Relaxed structures from a DFT study of P on Al's site in Al2O3 (R-3c)

They can include metastable forms, forms that only their symmetry keeps from distorting, and reference structures, such as a clean host or a free molecule. Many lattices were held, and may come from another functional. Learned potentials proposed many of the starting structures, and made any amorphous part.

A supercell with the defect (75 Al, 114 O and 1 P atoms, charge -2), relaxed in r2SCAN:
190
Lattice="4.7596 10.9917 -4.3321 7.1393 -9.6178 -4.3321 -11.8989 -1.374 -4.3321" pbc="T T T"
Al -0.024 -0.01 -11.088
Al -0.024 -2.733 -10.589
Al -2.381 1.345 -10.589
Al 2.37 1.367 -10.595
O -3.114 -5.397 -9.752
O -0.907 -4.167 -9.817
O -3.099 -2.876 -9.774
O -0.719 -1.248 -9.774
O -3.32 0 -9.774
O 1.471 0.001 -9.752
O -0.698 1.297 -9.818
O 1.643 -2.859 -9.747
O 4.021 -1.26 -9.748
O 6.196 0.006 -9.742
O 4.02 1.267 -9.748
O 1.652 2.847 -9.747
O -3.106 2.851 -9.747
O -0.926 4.123 -9.746
O -3.126 5.365 -9.741
Al -4.756 -5.493 -8.902
Al -0.001 -5.485 -8.915
Al 2.374 -1.373 -8.902
Al 7.145 -1.373 -8.91
Al -4.758 2.742 -8.901
Al -0.01 2.74 -8.915
Al 4.757 2.746 -8.907
Al -2.42 6.849 -8.904
Al -2.379 -1.375 -8.705
Al 9.519 -0.001 -8.564
Al -2.378 -4.127 -8.461
Al -4.764 0 -8.461
Al 0.003 0.003 -8.461
Al -4.762 -8.246 -8.419
Al 2.371 -4.115 -8.415
Al 4.762 -0.002 -8.419
Al -2.382 4.109 -8.415
Al 2.37 4.083 -8.424
Al -4.766 8.249 -8.419
O -1.565 -2.732 -7.738
O -3.963 -1.402 -7.739
O -1.611 0.009 -7.739
O -3.831 -9.624 -7.594
O -6.415 -8.351 -7.592
O -1.663 -8.352 -7.585
O -4.036 -6.768 -7.578
O 0.726 -6.75 -7.579
O -6.223 -5.506 -7.583
O -1.463 -5.512 -7.593
O 3.3 -5.479 -7.565
O -4.037 -4.253 -7.588
O 0.731 -4.235 -7.581
O 5.494 -4.222 -7.582
O -6.412 -2.639 -7.58
O 3.12 -2.637 -7.582
O 7.865 -2.647 -7.584
O 0.941 -1.371 -7.588
O 5.68 -1.381 -7.593
O 10.443 -1.371 -7.619
O -6.421 -0.101 -7.593
O 3.119 -0.113 -7.577
O 7.87 -0.116 -7.618
O -4.044 1.5 -7.588
O 0.744 1.488 -7.594
O 5.49 1.493 -7.594
O 10.243 1.485 -7.618
O -1.459 2.749 -7.58
O 3.304 2.734 -7.583
O -6.222 2.756 -7.578
O 8.055 2.755 -7.585
O -4.036 4.02 -7.583
O 0.722 4.002 -7.58
O 5.485 4.011 -7.58
O -6.404 5.609 -7.593
O -1.665 5.596 -7.566
O 3.104 5.554 -7.578
O -3.85 6.868 -7.581
O -6.401 8.133 -7.585
O -1.684 8.125 -7.571
O -4.028 9.731 -7.58
O 0.912 6.838 -7.538
Al -4.694 -2.701 -6.785
Al -0.073 -2.717 -6.785
Al 9.523 -2.723 -6.755
Al -2.371 1.293 -6.785
Al 7.159 1.357 -6.755
Al -7.135 -6.885 -6.734
Al -2.388 -6.869 -6.74
Al 2.371 -6.856 -6.722
Al 4.77 -2.738 -6.734
Al -7.134 1.379 -6.74
Al 2.382 1.365 -6.74
Al -4.774 5.499 -6.734
Al -0.008 5.481 -6.723
Al 4.752 5.484 -6.73
Al -2.385 9.629 -6.731
Al -4.774 -5.479 -6.254
Al -0.004 -5.482 -6.27
Al 4.769 -5.494 -6.254
Al -7.124 -1.379 -6.271
Al 2.372 -1.396 -6.254
Al 7.165 -1.361 -6.257
Al -0.011 2.736 -6.27
Al 4.769 2.742 -6.262
Al -9.519 2.758 -6.262
Al -4.737 2.752 -6.253
Al -2.387 6.876 -6.254
Al 7.137 6.86 -6.254
Al 2.397 -9.617 -6.223
Al 2.37 6.884 -6.222
O 6.365 0.12 -5.486
O 4.026 -9.698 -5.428
O 1.641 -8.129 -5.403
O 6.426 -8.117 -5.409
O -0.921 -6.873 -5.421
O 3.84 -6.857 -5.41
O -3.118 -5.651 -5.41
O 1.649 -5.614 -5.41
O 6.418 -5.601 -5.415
O -5.567 -4.048 -5.405
O -0.734 -4.011 -5.42
O 4.056 -4.016 -5.409
O -3.443 -2.989 -5.357
O 1.529 -2.799 -5.405
O -8.065 -2.743 -5.409
O 6.222 -2.742 -5.416
O -10.239 -1.48 -5.404
O -5.483 -1.482 -5.421
O -0.453 -1.493 -5.356
O 4.031 -1.491 -5.414
P -2.38 -1.375 -5.414
O -7.871 0.11 -5.421
O 1.691 0.124 -5.41
O -3.245 0.359 -5.355
O -10.431 1.38 -5.416
O -5.714 1.403 -5.41
O -0.92 1.368 -5.42
O 3.847 1.38 -5.415
O -7.879 2.641 -5.415
O 1.652 2.638 -5.422
O 6.402 2.646 -5.42
O -3.101 2.726 -5.405
O -5.485 4.236 -5.414
O -0.722 4.234 -5.41
O 4.031 4.221 -5.416
O -3.31 5.52 -5.409
O 1.459 5.485 -5.404
O 6.219 5.485 -5.415
O 4.036 6.736 -5.41
O -0.741 6.753 -5.411
O 1.626 8.334 -5.427
O 6.42 8.346 -5.41
O 3.867 9.606 -5.428
Al 4.758 -8.25 -4.577
Al 2.418 -4.147 -4.572
Al -9.518 0.002 -4.575
Al 4.771 -0.006 -4.583
Al 2.382 4.119 -4.575
Al -2.377 4.168 -4.572
Al 4.755 8.247 -4.578
Al -2.365 -4.214 -4.538
Al -4.844 0.033 -4.538
Al 0.07 0.056 -4.538
Al 2.377 -6.879 -4.086
Al -4.824 -2.82 -4.094
Al 0.094 -2.77 -4.093
Al 4.771 -2.745 -4.083
Al -7.167 1.4 -4.092
Al 2.417 1.383 -4.092
Al -2.41 1.466 -4.094
Al 0.009 5.498 -4.086
Al 4.76 5.498 -4.087
O 3.118 2.867 -3.251
O 3.101 5.381 -3.262
O 3.116 -5.395 -3.249
O 0.945 -4.148 -3.239
O -1.574 -2.975 -3.225
O 3.125 -2.868 -3.233
O -4.169 -1.273 -3.226
O 0.76 -1.256 -3.206
O -6.26 0.029 -3.246
O 3.312 -0.003 -3.248
O -1.397 0.124 -3.226
O -4.053 1.286 -3.204
O 0.776 1.284 -3.246
O -1.64 2.891 -3.239
O 0.923 4.117 -3.248
Al -2.38 -1.374 -2.909
Al 2.396 -1.374 -2.391
Al 0.013 2.746 -2.398
Al -0.008 -0.016 -1.89
